Relaxed structures from a DFT study of interstitial C near the interface of SiO2 on 4H-SiC(11-20)

They can include metastable forms and reference structures, such as a clean host or a free molecule. Learned potentials proposed many of the starting structures, and made any amorphous part.

A periodic cell (C81H4O57Si106, charge -1, net moment 1 μB), relaxed in r2SCAN:
248
Lattice="10.6618 0 0 0 10.0772 0 0.455 0.5969 26.1351" pbc="T T T"
C 8.133 2.097 0.495
Si 2.836 0.137 0.57
C 2.849 2.061 0.553
C 4.583 7.059 0.626
Si 6.376 7.606 0.637
C 6.452 9.501 0.581
Si 8.152 0.193 0.685
Si 6.358 2.707 0.745
Si 4.598 5.171 0.695
C 10.08 7.203 0.716
C 1.118 9.495 0.723
Si 1.047 2.617 0.756
C 0.961 4.512 0.761
C 6.365 4.579 0.791
Si 9.949 5.333 0.769
Si 1.205 7.651 0.867
Si 5.483 0.13 2.124
Si 9.049 2.712 2.121
C 3.712 9.596 2.118
Si 0.159 0.152 2.199
C 0.147 2.037 2.242
C 5.491 2.018 2.226
Si 3.725 2.65 2.156
C 3.712 4.533 2.211
C 9.055 4.603 2.249
C 7.302 7.087 2.191
Si 3.753 7.693 2.219
Si 9.077 7.752 2.215
C 9.049 9.64 2.195
Si 1.94 5.144 2.276
Si 7.276 5.203 2.29
C 2.014 7.015 2.349
Si 2.839 0.145 3.664
Si 8.168 0.177 3.733
C 2.824 2.037 3.693
C 8.163 2.07 3.697
C 4.645 7.07 3.734
Si 6.411 7.71 3.739
C 1.066 9.592 3.73
C 6.4 9.595 3.677
Si 1.044 2.66 3.781
Si 6.377 2.659 3.763
C 1.043 4.544 3.803
C 6.376 4.548 3.79
Si 4.604 5.175 3.765
Si 9.937 5.195 3.795
C 9.947 7.097 3.762
Si 1.068 7.703 3.809
Si 5.506 0.142 5.239
C 3.73 9.573 5.15
Si 0.18 0.155 5.292
C 0.155 2.045 5.309
C 5.491 2.039 5.289
Si 3.706 2.665 5.265
Si 9.048 2.68 5.278
C 3.706 4.545 5.29
C 9.043 4.567 5.318
Si 1.935 5.182 5.338
Si 7.262 5.188 5.322
C 1.943 7.082 5.338
C 7.286 7.08 5.279
Si 3.732 7.688 5.274
Si 9.054 7.719 5.301
C 9.074 9.609 5.263
C 6.462 9.586 6.747
Si 2.844 10.215 6.678
Si 8.194 0.163 6.803
C 2.8 2.027 6.755
C 8.162 2.057 6.817
Si 6.377 2.676 6.838
C 4.62 7.018 6.79
Si 6.381 7.7 6.812
Si 1.047 2.672 6.86
C 1.035 4.564 6.871
C 6.374 4.555 6.85
Si 4.578 5.128 6.865
Si 9.923 5.201 6.864
C 9.924 7.101 6.852
Si 1.048 7.719 6.873
C 1.056 9.605 6.852
C 3.917 9.433 7.97
Si 3.727 7.643 8.315
Si 5.571 10.227 8.276
C 5.529 2.041 8.361
C 10.804 2.084 8.428
Si 9.018 2.69 8.388
C 3.679 4.502 8.407
C 9.015 4.583 8.396
Si 1.933 5.182 8.42
Si 7.235 5.203 8.394
C 1.918 7.107 8.414
C 7.243 7.104 8.378
Si 9.019 7.742 8.386
C 9.029 9.631 8.382
Si 0.159 10.268 8.417
Si 3.63 2.323 8.468
C 3.445 0.39 8.812
C 8.107 2.078 9.94
Si 6.321 2.691 9.927
C 6.339 4.583 9.94
Si 4.547 5.188 9.923
Si 9.881 5.246 9.934
C 4.562 7.111 9.916
C 9.892 7.134 9.936
Si 6.336 7.736 9.912
C 6.31 9.623 9.913
Si 8.097 10.259 9.924
Si 0.935 2.774 10.023
C 0.979 4.64 9.968
Si 1.015 7.749 9.954
C 0.911 9.635 10.029
C 2.642 2.226 10.149
Si 2.572 0.347 10.299
C 5.395 2.102 11.495
Si 8.95 2.719 11.494
C 3.677 4.631 11.519
C 8.996 4.609 11.475
Si 1.899 5.245 11.504
Si 7.217 5.228 11.475
C 1.895 7.135 11.494
C 7.24 7.124 11.457
Si 3.666 7.743 11.453
Si 9.008 7.759 11.473
C 8.932 9.642 11.497
Si 5.381 10.286 11.463
Si 10.686 10.286 11.539
C 10.701 2.111 11.575
Si 3.62 2.769 11.551
C 3.623 9.627 11.616
C 4.615 7.084 12.94
C 2.695 2.071 13.035
C 8.029 2.078 13.03
C 6.341 4.6 13.046
Si 4.57 5.214 13.043
Si 9.915 5.259 12.989
C 9.917 7.143 13.024
Si 1.035 7.779 13.039
Si 6.346 7.776 12.966
C 6.251 9.665 13.016
Si 8.023 10.257 13.023
Si 6.28 2.715 13.057
Si 0.973 2.754 13.112
C 1.047 4.653 13.082
C 0.945 9.655 13.069
Si 2.72 10.268 13.128
Si 3.823 7.718 14.44
Si 3.532 2.638 14.536
Si 8.924 2.76 14.473
C 9.002 4.64 14.505
Si 7.256 5.333 14.513
C 7.229 7.191 14.512
Si 8.984 7.732 14.545
C 8.94 9.588 14.507
C 5.318 2.074 14.605
C 10.666 2.065 14.63
C 3.697 4.545 14.637
Si 1.957 5.36 14.63
C 2.037 7.241 14.566
C 3.672 9.555 14.599
Si 10.646 10.246 14.563
Si 5.408 10.253 14.623
H 8.439 9.95 15.412
H 2.879 2.156 15.77
O 4.734 7.279 15.769
O 5.473 2.749 15.909
O 0.923 5.083 15.859
O 6.417 5.061 15.894
Si 9.977 5.343 15.939
O 9.664 6.954 15.877
O 0.533 9.497 15.912
O 3.048 9.461 15.942
O 6.176 9.488 15.87
O 8.4 2.379 16.003
O 0.291 2.46 16.038
Si 4.97 4.337 16.017
Si 6.271 7.838 15.985
Si 1.743 8.419 16.007
Si 9.636 2.84 16.974
O 9.561 4.461 17.253
O 6.933 7.498 17.436
O 1.6 7.58 17.374
O 4.341 4.65 17.462
O 9.642 2.085 18.369
Si 7.167 8.131 18.916
Si 4.554 4.26 19.002
Si 1.727 7.771 18.964
O 8.614 8.881 18.973
O 3.318 7.989 19.203
O 5.857 9.065 19.155
O 4.043 2.768 19.266
O 6.123 4.317 19.365
O 0.65 8.917 19.378
O 3.659 10.392 19.606
Si 4.397 9.003 19.842
Si 9.301 2.101 19.941
O 3.73 5.259 19.942
O 1.394 6.458 19.862
Si 9.843 9.199 20.005
O 7.208 7.084 20.141
Si 3.304 1.725 20.225
O 1.72 2.022 20.229
O 7.748 2.423 20.195
O 9.697 0.649 20.481
Si 6.871 3.688 20.658
O 10.158 3.189 20.765
Si 2.453 5.684 20.824
Si 0.99 2.965 21.319
O 7.754 4.855 21.319
O 1.715 4.4 21.446
O 9.732 8.368 21.375
O 4.59 8.631 21.402
Si 7.185 6.339 21.576
O 3.734 1.75 21.779
O 5.79 3.26 21.755
O 3.018 6.602 22.036
O 5.661 6.334 22.131
Si 4.421 7.349 22.373
Si 5.009 2.186 22.653
O 8.113 6.984 22.73
O 1.038 2.257 22.784
Si 9.003 8.328 22.81
O 5.933 0.913 22.947
O 8.015 9.565 23.102
Si 7.219 0.65 23.896
O 8.105 2.013 23.899
O 4.452 7.866 23.893
O 10.154 8.251 23.948
O 4.542 2.861 24.027
O 10.071 3.751 24.023
Si 0.885 3.108 24.154
O 2.247 4.002 24.317
O 7.625 4.545 24.41
Si 8.673 3.285 24.729
Si 3.658 3.648 25.109
O 6.503 10.45 25.348
O 7.484 7.398 25.438
Si 3.993 8.331 25.358
Si 10.331 8.956 25.388
O 3.89 9.971 25.418
O 4.348 5.075 25.502
Si 7.799 5.774 25.488
O 0.996 9.931 25.496
O 9.18 10.097 25.492
O 0.783 2.431 25.622
H 6.049 2.87 25.71
O 9.409 5.627 25.662
O 2.505 7.72 25.68
H 1.944 5.508 26.028

A periodic cell (C81H4O57Si106, charge -2), relaxed in r2SCAN:
248
Lattice="10.6618 0 0 0 10.0772 0 0.455 0.5969 26.1351" pbc="T T T"
C 8.138 2.102 0.495
Si 2.843 0.141 0.572
C 2.854 2.067 0.55
C 4.589 7.065 0.625
Si 6.382 7.611 0.643
C 6.458 9.506 0.586
Si 8.158 0.197 0.692
Si 6.363 2.711 0.75
Si 4.603 5.176 0.7
C 10.085 7.207 0.718
C 1.124 9.501 0.724
Si 1.052 2.622 0.762
C 0.966 4.517 0.762
C 6.37 4.583 0.792
Si 9.954 5.337 0.776
Si 1.211 7.656 0.873
Si 5.488 0.133 2.133
Si 9.055 2.715 2.129
C 3.717 9.601 2.113
Si 0.166 0.156 2.207
C 0.152 2.041 2.242
C 5.497 2.023 2.225
Si 3.731 2.654 2.16
C 3.718 4.538 2.21
C 7.308 7.092 2.192
Si 3.759 7.7 2.225
Si 9.083 7.758 2.222
C 9.055 9.645 2.196
C 9.06 4.607 2.251
Si 1.946 5.149 2.282
Si 7.28 5.209 2.297
C 2.019 7.02 2.35
Si 2.848 0.149 3.671
Si 8.172 0.179 3.742
C 2.83 2.041 3.686
C 8.169 2.074 3.696
C 4.649 7.077 3.735
Si 6.414 7.719 3.747
C 1.072 9.596 3.731
C 6.404 9.601 3.68
Si 1.053 2.663 3.786
Si 6.382 2.663 3.769
C 1.049 4.548 3.803
C 6.381 4.555 3.79
Si 4.609 5.182 3.772
Si 9.944 5.201 3.801
C 9.952 7.102 3.764
Si 1.075 7.708 3.817
C 3.731 9.586 5.148
Si 5.508 0.145 5.257
Si 0.188 0.156 5.302
C 0.164 2.047 5.307
C 5.499 2.045 5.286
Si 3.711 2.663 5.268
Si 9.059 2.682 5.282
C 3.71 4.544 5.286
C 9.048 4.571 5.317
Si 1.943 5.184 5.344
Si 7.267 5.199 5.327
C 1.947 7.085 5.341
C 7.29 7.091 5.282
Si 3.737 7.703 5.285
Si 9.057 7.726 5.307
C 9.081 9.614 5.266
C 2.808 2.02 6.745
Si 2.85 10.197 6.73
Si 8.187 0.165 6.81
C 8.176 2.059 6.813
Si 6.392 2.68 6.837
C 6.383 4.559 6.844
C 4.629 7.005 6.78
Si 6.375 7.723 6.821
C 6.459 9.606 6.764
Si 1.064 2.667 6.861
C 1.04 4.561 6.871
Si 4.584 5.126 6.865
Si 9.929 5.202 6.867
C 9.927 7.101 6.854
Si 1.053 7.722 6.882
C 1.052 9.604 6.859
C 3.926 9.368 7.924
C 5.552 2.058 8.346
Si 3.731 7.631 8.305
Si 5.486 10.231 8.33
C 0.149 2.08 8.425
Si 9.025 2.686 8.386
C 3.683 4.513 8.403
C 9.018 4.58 8.395
Si 1.939 5.178 8.421
Si 7.236 5.206 8.392
C 1.914 7.095 8.42
C 7.242 7.106 8.379
Si 9.017 7.744 8.388
C 9.033 9.631 8.386
Si 0.17 10.263 8.422
Si 3.645 2.264 8.465
C 3.522 0.381 8.823
C 8.111 2.073 9.938
Si 6.322 2.688 9.913
C 6.342 4.582 9.939
Si 4.547 5.185 9.918
Si 9.885 5.241 9.932
C 4.56 7.103 9.921
C 9.891 7.128 9.938
Si 6.329 7.738 9.909
C 6.31 9.615 9.926
Si 8.09 10.251 9.92
Si 0.946 2.761 10.016
C 0.981 4.629 9.969
Si 1.016 7.746 9.953
C 0.92 9.627 10.034
C 2.65 2.212 10.14
Si 2.606 0.33 10.255
Si 5.365 10.278 11.447
C 5.395 2.095 11.489
Si 8.953 2.71 11.487
Si 3.622 2.756 11.54
C 3.677 4.62 11.519
C 8.997 4.601 11.475
Si 1.901 5.237 11.5
Si 7.217 5.224 11.471
C 1.893 7.125 11.496
C 7.238 7.118 11.459
Si 3.664 7.739 11.453
Si 9.005 7.755 11.469
C 8.932 9.637 11.498
Si 10.693 10.275 11.534
C 10.704 2.102 11.573
C 3.612 9.613 11.628
C 4.614 7.074 12.942
C 2.694 2.061 13.034
C 8.028 2.07 13.028
Si 6.278 2.705 13.047
C 6.341 4.591 13.046
Si 4.57 5.206 13.036
Si 9.915 5.252 12.984
C 9.916 7.135 13.025
Si 1.034 7.772 13.034
Si 6.342 7.773 12.961
C 6.245 9.661 13.017
Si 8.018 10.248 13.016
Si 0.974 2.744 13.105
C 1.046 4.644 13.083
C 0.941 9.646 13.074
Si 2.715 10.256 13.125
Si 3.822 7.712 14.437
Si 3.531 2.628 14.529
Si 8.922 2.752 14.467
C 9.001 4.632 14.504
Si 7.254 5.326 14.507
C 7.228 7.185 14.511
Si 8.982 7.726 14.54
C 8.936 9.581 14.508
C 5.318 2.066 14.601
C 10.664 2.057 14.626
C 3.696 4.537 14.636
Si 1.956 5.352 14.625
C 2.036 7.233 14.568
C 3.667 9.55 14.604
Si 5.405 10.245 14.617
Si 10.643 10.236 14.558
H 8.432 9.942 15.411
H 2.886 2.153 15.771
O 4.732 7.273 15.773
O 5.478 2.744 15.906
O 0.923 5.078 15.86
O 6.417 5.057 15.895
Si 9.976 5.338 15.932
O 9.66 6.948 15.878
O 0.531 9.492 15.914
O 6.171 9.483 15.874
O 8.4 2.373 16.003
O 0.293 2.453 16.037
Si 4.971 4.33 16.006
Si 6.269 7.834 15.977
Si 1.741 8.414 16.001
O 3.048 9.45 15.955
Si 9.639 2.838 16.966
O 9.563 4.457 17.253
O 6.931 7.497 17.437
O 1.595 7.577 17.376
O 4.344 4.644 17.458
O 9.646 2.086 18.368
Si 7.167 8.132 18.91
Si 4.558 4.262 18.995
Si 1.725 7.773 18.96
O 8.614 8.884 18.977
O 3.316 7.993 19.207
O 5.859 9.068 19.158
O 4.047 2.772 19.272
O 6.126 4.32 19.366
O 0.651 8.92 19.382
O 3.662 10.396 19.608
Si 4.398 9.004 19.841
Si 9.307 2.106 19.936
O 3.734 5.264 19.936
O 1.396 6.461 19.863
Si 9.844 9.204 20.006
O 7.21 7.087 20.139
Si 3.31 1.728 20.229
O 1.726 2.022 20.234
O 7.754 2.429 20.195
O 9.7 0.654 20.481
Si 6.875 3.693 20.658
O 10.165 3.193 20.762
Si 2.458 5.687 20.82
Si 0.994 2.968 21.322
O 7.757 4.861 21.319
O 1.722 4.402 21.441
O 9.735 8.375 21.378
O 4.59 8.635 21.402
Si 7.188 6.345 21.576
O 3.742 1.751 21.782
O 5.794 3.264 21.754
O 3.022 6.604 22.033
O 5.663 6.34 22.129
Si 4.423 7.353 22.377
Si 5.016 2.191 22.658
O 8.115 6.993 22.727
O 1.042 2.264 22.786
Si 9.006 8.337 22.815
O 5.943 0.921 22.95
O 8.019 9.574 23.099
Si 7.228 0.659 23.903
O 8.112 2.023 23.897
O 4.452 7.87 23.893
O 4.546 2.871 24.025
O 10.075 3.757 24.021
O 10.157 8.258 23.95
Si 0.891 3.117 24.158
O 2.254 4.009 24.312
O 7.634 4.554 24.409
Si 8.68 3.293 24.737
Si 3.663 3.654 25.114
O 6.509 10.456 25.349
O 7.49 7.403 25.438
Si 3.997 8.337 25.364
Si 10.334 8.962 25.395
O 3.892 9.976 25.412
O 4.355 5.082 25.5
Si 7.805 5.779 25.495
O 0.997 9.939 25.495
O 9.181 10.102 25.49
O 0.789 2.439 25.622
H 6.058 2.88 25.708
O 9.416 5.631 25.663
O 2.508 7.726 25.68
H 1.949 5.515 26.03

A periodic cell (C81H4O57Si106, charge -1, net moment 1 μB), relaxed in r2SCAN:
248
Lattice="10.6618 0 0 0 10.0772 0 0.455 0.5969 26.1351" pbc="T T T"
C 2.837 2.106 0.546
C 8.12 2.139 0.494
Si 2.824 0.182 0.571
C 4.57 7.105 0.635
Si 6.362 7.649 0.645
C 6.44 9.544 0.591
Si 8.139 0.235 0.69
Si 6.347 2.751 0.745
Si 4.586 5.216 0.694
C 10.066 7.246 0.722
C 1.105 9.539 0.725
Si 1.034 2.661 0.751
C 0.949 4.556 0.758
C 6.353 4.622 0.791
Si 9.936 5.376 0.769
Si 1.192 7.695 0.873
Si 5.469 0.177 2.131
Si 3.713 2.698 2.146
Si 9.035 2.754 2.118
C 3.698 9.642 2.123
Si 0.144 0.196 2.2
C 0.133 2.08 2.236
C 5.477 2.065 2.227
C 3.702 4.583 2.211
C 9.041 4.645 2.247
C 7.286 7.133 2.201
Si 3.738 7.741 2.231
Si 9.062 7.795 2.22
C 9.034 9.683 2.2
Si 1.927 5.188 2.275
Si 7.262 5.249 2.291
C 1.999 7.059 2.355
Si 2.826 0.192 3.666
Si 8.151 0.22 3.736
C 2.814 2.087 3.677
C 8.143 2.113 3.692
C 1.052 9.634 3.73
C 6.381 9.646 3.691
Si 1.031 2.701 3.772
Si 6.361 2.707 3.764
C 1.03 4.585 3.8
C 6.361 4.598 3.79
Si 4.595 5.239 3.763
Si 9.923 5.236 3.795
C 4.628 7.132 3.756
C 9.929 7.138 3.767
Si 1.052 7.744 3.814
Si 6.393 7.764 3.751
Si 3.692 2.751 5.234
C 3.709 9.624 5.169
Si 0.162 0.186 5.29
Si 5.485 0.194 5.259
C 0.129 2.075 5.286
C 5.475 2.093 5.3
Si 9.033 2.716 5.266
C 3.704 4.626 5.286
C 9.025 4.607 5.314
Si 1.92 5.223 5.336
Si 7.249 5.243 5.319
C 1.926 7.12 5.341
C 7.259 7.132 5.294
Si 3.704 7.746 5.306
Si 9.034 7.755 5.308
C 9.057 9.642 5.265
Si 2.799 0.314 6.606
C 2.732 2.178 6.675
Si 8.184 0.185 6.806
C 8.165 2.083 6.807
Si 0.999 2.73 6.824
Si 6.397 2.745 6.834
C 6.367 4.62 6.844
Si 6.359 7.743 6.846
C 1.067 9.633 6.848
C 6.439 9.621 6.767
C 1.001 4.596 6.856
Si 4.564 5.189 6.88
Si 9.906 5.234 6.862
C 4.571 7.125 6.864
C 9.912 7.132 6.852
Si 1.047 7.732 6.884
C 3.88 0.308 8.014
Si 5.643 0.304 8.274
Si 3.698 2.309 8.345
C 10.806 2.072 8.399
C 5.622 2.169 8.384
Si 9.026 2.689 8.384
C 3.683 4.493 8.398
C 9.017 4.58 8.392
Si 1.916 5.134 8.415
Si 7.239 5.215 8.403
C 1.86 7.02 8.423
C 7.241 7.112 8.386
Si 9.016 7.737 8.395
C 9.025 9.628 8.381
Si 0.152 10.256 8.407
Si 3.647 7.567 8.464
C 3.446 9.297 8.836
C 8.143 2.059 9.943
Si 4.566 5.122 9.937
Si 9.902 5.192 9.936
C 9.887 7.086 9.942
Si 6.329 7.717 9.918
C 6.306 9.62 9.897
Si 8.111 10.242 9.931
C 2.747 1.982 9.986
Si 1.01 2.663 9.977
Si 6.382 2.714 9.953
C 1.011 4.543 9.968
C 6.371 4.58 9.959
C 4.587 7.004 9.972
Si 0.995 7.698 9.955
C 0.9 9.591 10.015
Si 2.656 10.176 10.174
C 5.436 2.058 11.489
Si 3.645 2.647 11.468
Si 8.995 2.68 11.489
C 3.676 4.522 11.496
C 9.017 4.57 11.479
Si 1.915 5.181 11.496
Si 7.239 5.209 11.485
C 1.905 7.08 11.491
C 7.25 7.104 11.464
Si 3.689 7.676 11.48
Si 9.018 7.722 11.48
C 8.948 9.606 11.496
Si 5.407 10.243 11.471
Si 10.711 10.241 11.532
C 10.752 2.061 11.551
C 3.654 9.566 11.629
C 2.719 2.01 12.977
C 8.061 2.032 13.021
C 6.361 4.554 13.044
Si 4.577 5.133 13.03
Si 9.933 5.215 12.99
C 4.625 7.007 12.957
C 9.929 7.098 13.028
Si 1.049 7.726 13.04
Si 6.354 7.726 12.977
C 6.269 9.616 13.021
Si 8.043 10.211 13.023
Si 1.002 2.703 13.094
Si 6.309 2.671 13.055
C 1.063 4.602 13.079
C 0.961 9.6 13.062
Si 2.734 10.211 13.113
Si 3.549 2.577 14.488
Si 8.95 2.714 14.466
C 9.018 4.594 14.504
Si 7.268 5.283 14.516
C 7.242 7.143 14.522
Si 3.835 7.66 14.451
Si 8.998 7.686 14.55
C 8.957 9.541 14.508
C 5.339 2.023 14.596
C 10.693 2.017 14.619
C 3.705 4.48 14.624
Si 1.971 5.305 14.626
C 2.049 7.187 14.571
C 3.684 9.503 14.594
Si 5.42 10.204 14.621
Si 10.665 10.197 14.554
H 8.458 9.909 15.412
H 2.871 2.071 15.699
O 4.747 7.23 15.783
O 5.464 2.686 15.911
O 0.939 5.033 15.858
O 6.424 4.996 15.89
Si 9.994 5.297 15.938
O 9.68 6.908 15.88
O 3.064 9.407 15.941
O 6.187 9.442 15.87
O 0.551 9.455 15.906
O 8.423 2.328 15.993
O 0.314 2.412 16.029
Si 4.974 4.277 16.009
Si 6.282 7.794 15.993
Si 1.753 8.372 16.008
Si 9.658 2.792 16.965
O 9.577 4.412 17.25
O 4.34 4.617 17.447
O 6.944 7.46 17.447
O 1.594 7.551 17.384
O 9.658 2.045 18.366
Si 7.167 8.114 18.92
Si 4.551 4.28 18.999
Si 1.712 7.778 18.97
O 8.606 8.877 18.977
O 5.854 9.044 19.144
O 3.296 8.025 19.208
O 4.006 2.81 19.303
O 6.121 4.328 19.36
O 0.633 8.925 19.374
O 3.709 10.423 19.61
Si 4.4 9.01 19.843
Si 9.304 2.102 19.934
O 3.745 5.32 19.914
O 1.388 6.473 19.882
Si 9.83 9.205 20.01
Si 3.302 1.732 20.244
O 1.709 1.98 20.246
O 7.753 2.443 20.177
O 7.208 7.084 20.16
O 9.677 0.652 20.497
O 10.166 3.197 20.744
Si 6.871 3.699 20.652
Si 2.465 5.695 20.818
Si 0.992 2.963 21.311
O 7.748 4.86 21.334
O 1.751 4.383 21.41
O 9.722 8.377 21.383
O 4.59 8.632 21.402
Si 7.184 6.345 21.597
O 5.784 3.263 21.74
O 3.72 1.762 21.802
O 3.022 6.598 22.046
O 5.661 6.345 22.159
Si 4.418 7.359 22.385
Si 5.002 2.209 22.66
O 8.11 6.999 22.748
O 1.021 2.284 22.789
Si 8.993 8.35 22.819
O 5.923 0.936 22.961
O 8.005 9.588 23.11
Si 7.213 0.679 23.904
O 8.095 2.046 23.899
O 4.437 7.896 23.899
O 4.541 2.909 24.023
O 10.056 3.791 24.02
O 10.146 8.285 23.956
Si 0.871 3.147 24.15
O 2.235 4.04 24.308
O 7.612 4.584 24.413
Si 8.66 3.322 24.727
Si 3.648 3.692 25.102
O 7.471 7.442 25.446
Si 3.98 8.371 25.363
Si 10.318 8.997 25.393
O 3.878 10.011 25.421
O 6.492 10.49 25.356
O 4.335 5.12 25.5
Si 7.787 5.816 25.488
O 0.982 9.974 25.498
O 9.166 10.137 25.496
O 0.77 2.474 25.62
H 6.035 2.912 25.712
O 9.398 5.672 25.659
O 2.491 7.763 25.686
H 1.931 5.553 26.025

A periodic cell (C81H4O57Si106), relaxed in r2SCAN:
248
Lattice="10.6618 0 0 0 10.0772 0 0.455 0.5969 26.1351" pbc="T T T"
C 2.835 2.099 0.548
C 8.118 2.132 0.495
Si 2.82 0.176 0.568
C 4.567 7.097 0.635
Si 6.359 7.642 0.64
C 6.438 9.537 0.587
Si 8.136 0.23 0.685
Si 1.032 2.654 0.745
Si 6.345 2.744 0.74
Si 4.585 5.208 0.69
C 10.064 7.24 0.722
C 1.102 9.532 0.724
C 0.947 4.55 0.757
C 6.351 4.616 0.789
Si 9.934 5.37 0.763
Si 1.19 7.688 0.867
Si 5.468 0.171 2.125
Si 3.712 2.691 2.142
Si 9.033 2.748 2.111
C 3.696 9.634 2.128
Si 0.14 0.191 2.193
C 0.131 2.074 2.236
C 5.475 2.058 2.227
C 3.699 4.575 2.212
C 9.039 4.639 2.246
C 7.283 7.126 2.201
Si 3.735 7.731 2.224
Si 9.06 7.789 2.214
C 9.031 9.676 2.2
Si 1.925 5.181 2.268
Si 7.261 5.242 2.284
C 1.997 7.053 2.354
Si 2.821 0.186 3.659
Si 8.148 0.215 3.729
C 2.811 2.08 3.683
C 8.143 2.107 3.693
Si 6.392 7.754 3.744
C 1.048 9.629 3.731
C 6.378 9.638 3.691
Si 1.027 2.697 3.767
Si 6.361 2.701 3.756
C 1.028 4.579 3.8
C 6.36 4.591 3.79
Si 4.593 5.228 3.757
Si 9.92 5.23 3.789
C 4.625 7.122 3.755
C 9.926 7.132 3.767
Si 1.048 7.737 3.806
Si 5.487 0.19 5.246
Si 3.694 2.74 5.231
C 3.713 9.614 5.176
Si 0.153 0.183 5.28
C 0.128 2.073 5.291
C 5.474 2.086 5.299
Si 9.029 2.712 5.263
C 3.701 4.614 5.289
C 9.024 4.601 5.315
Si 1.917 5.218 5.329
Si 7.248 5.233 5.315
C 1.925 7.114 5.338
C 7.257 7.124 5.294
Si 3.703 7.731 5.293
Si 9.033 7.748 5.303
C 9.048 9.636 5.267
Si 2.783 0.296 6.576
C 2.739 2.156 6.694
Si 8.183 0.184 6.806
C 8.159 2.08 6.811
Si 0.994 2.725 6.829
Si 6.391 2.736 6.827
C 6.364 4.611 6.848
Si 6.364 7.731 6.841
C 1.063 9.63 6.843
C 6.423 9.614 6.771
C 1.007 4.595 6.859
Si 4.565 5.179 6.874
Si 9.905 5.229 6.858
C 4.573 7.12 6.858
C 9.911 7.127 6.851
Si 1.039 7.729 6.87
C 3.843 0.339 8.062
Si 5.673 0.289 8.284
C 5.599 2.148 8.386
C 10.804 2.075 8.403
Si 3.684 2.346 8.365
Si 9.022 2.692 8.385
C 3.682 4.496 8.4
C 9.017 4.582 8.393
Si 1.916 5.143 8.414
Si 7.241 5.213 8.401
C 1.868 7.051 8.42
C 7.242 7.111 8.386
Si 3.659 7.555 8.442
Si 9.02 7.736 8.393
C 9.024 9.628 8.38
Si 0.146 10.262 8.401
C 3.455 9.346 8.815
C 8.138 2.063 9.943
Si 4.566 5.134 9.938
Si 9.9 5.198 9.938
C 9.89 7.092 9.94
Si 6.345 7.717 9.922
C 6.312 9.62 9.903
Si 8.12 10.247 9.934
C 2.742 2.004 10.002
Si 1.001 2.679 9.983
Si 6.375 2.713 9.962
C 1.012 4.559 9.966
C 6.366 4.583 9.955
C 4.587 7.038 9.964
Si 0.996 7.701 9.962
C 0.914 9.595 10.001
Si 2.646 10.213 10.21
C 5.435 2.066 11.494
Si 3.648 2.666 11.484
Si 8.994 2.688 11.493
C 3.68 4.541 11.497
C 9.019 4.576 11.479
Si 1.915 5.191 11.502
Si 7.241 5.21 11.489
C 1.908 7.09 11.491
C 7.254 7.107 11.464
Si 3.689 7.681 11.489
Si 9.023 7.726 11.485
C 8.957 9.611 11.492
Si 5.419 10.254 11.484
Si 10.717 10.251 11.534
C 10.752 2.07 11.551
C 3.664 9.573 11.62
C 2.722 2.022 12.982
C 8.065 2.039 13.022
C 6.364 4.562 13.044
Si 4.582 5.143 13.039
Si 9.935 5.222 12.996
C 4.63 7.017 12.955
C 9.933 7.106 13.028
Si 1.051 7.733 13.047
Si 6.361 7.732 12.983
C 6.277 9.623 13.022
Si 8.051 10.22 13.028
Si 1.003 2.713 13.102
Si 6.314 2.68 13.064
C 1.066 4.611 13.079
C 0.968 9.61 13.057
Si 2.739 10.224 13.117
Si 3.554 2.587 14.499
Si 8.953 2.723 14.472
C 9.021 4.602 14.505
Si 7.273 5.291 14.522
C 7.246 7.15 14.524
Si 3.839 7.667 14.455
C 8.963 9.548 14.507
C 5.343 2.031 14.601
C 10.697 2.026 14.622
C 3.71 4.489 14.627
Si 1.975 5.314 14.632
C 2.053 7.195 14.571
Si 9.002 7.692 14.556
C 3.692 9.511 14.59
Si 5.427 10.212 14.629
Si 10.67 10.207 14.558
H 8.466 9.918 15.412
H 2.871 2.076 15.704
O 4.751 7.237 15.78
O 5.464 2.693 15.914
O 0.942 5.038 15.858
O 6.428 5.001 15.89
Si 9.997 5.302 15.945
O 9.686 6.914 15.879
O 3.067 9.418 15.93
O 6.194 9.448 15.87
O 0.556 9.461 15.904
O 8.424 2.333 15.993
O 0.314 2.42 16.03
Si 4.977 4.285 16.021
Si 6.287 7.799 16.002
Si 1.759 8.379 16.015
Si 9.657 2.795 16.974
O 9.577 4.415 17.25
O 6.949 7.461 17.449
O 1.603 7.554 17.383
O 4.341 4.624 17.453
O 9.656 2.044 18.368
Si 7.168 8.116 18.928
Si 4.55 4.271 19.006
Si 1.717 7.772 18.976
O 8.608 8.875 18.976
O 5.853 9.044 19.141
O 3.303 8.011 19.207
O 4.013 2.793 19.286
O 6.121 4.321 19.362
O 0.636 8.917 19.373
O 3.695 10.41 19.612
Si 4.4 9.004 19.844
Si 9.302 2.095 19.939
O 3.739 5.299 19.926
O 1.389 6.464 19.879
Si 9.833 9.199 20.011
Si 3.299 1.728 20.237
O 1.709 1.989 20.238
O 7.751 2.433 20.179
O 7.207 7.084 20.163
O 9.683 0.646 20.497
O 10.162 3.193 20.749
Si 6.872 3.693 20.653
Si 2.46 5.688 20.825
Si 0.99 2.961 21.311
O 7.751 4.855 21.332
O 1.74 4.384 21.426
O 9.72 8.368 21.381
O 4.594 8.627 21.402
Si 7.184 6.338 21.598
O 5.789 3.259 21.747
O 3.718 1.764 21.794
O 3.02 6.597 22.048
O 5.661 6.336 22.16
Si 4.419 7.352 22.382
Si 5 2.202 22.655
O 1.02 2.274 22.788
O 8.11 6.989 22.753
Si 8.992 8.34 22.815
O 5.916 0.926 22.959
O 8.004 9.577 23.114
Si 7.207 0.668 23.897
O 8.09 2.035 23.901
O 4.441 7.888 23.9
O 4.539 2.895 24.026
O 10.055 3.783 24.022
O 10.145 8.276 23.955
Si 0.869 3.135 24.147
O 2.231 4.031 24.315
O 7.607 4.573 24.413
Si 8.657 3.313 24.719
Si 3.647 3.683 25.096
O 7.469 7.435 25.447
Si 3.979 8.363 25.358
Si 10.318 8.99 25.387
O 3.879 10.004 25.427
O 6.49 10.482 25.356
O 4.332 5.11 25.502
Si 7.785 5.81 25.48
O 0.985 9.964 25.499
O 9.168 10.13 25.499
O 0.767 2.464 25.621
H 6.031 2.9 25.712
O 9.395 5.665 25.658
O 2.491 7.754 25.687
H 1.929 5.545 26.023
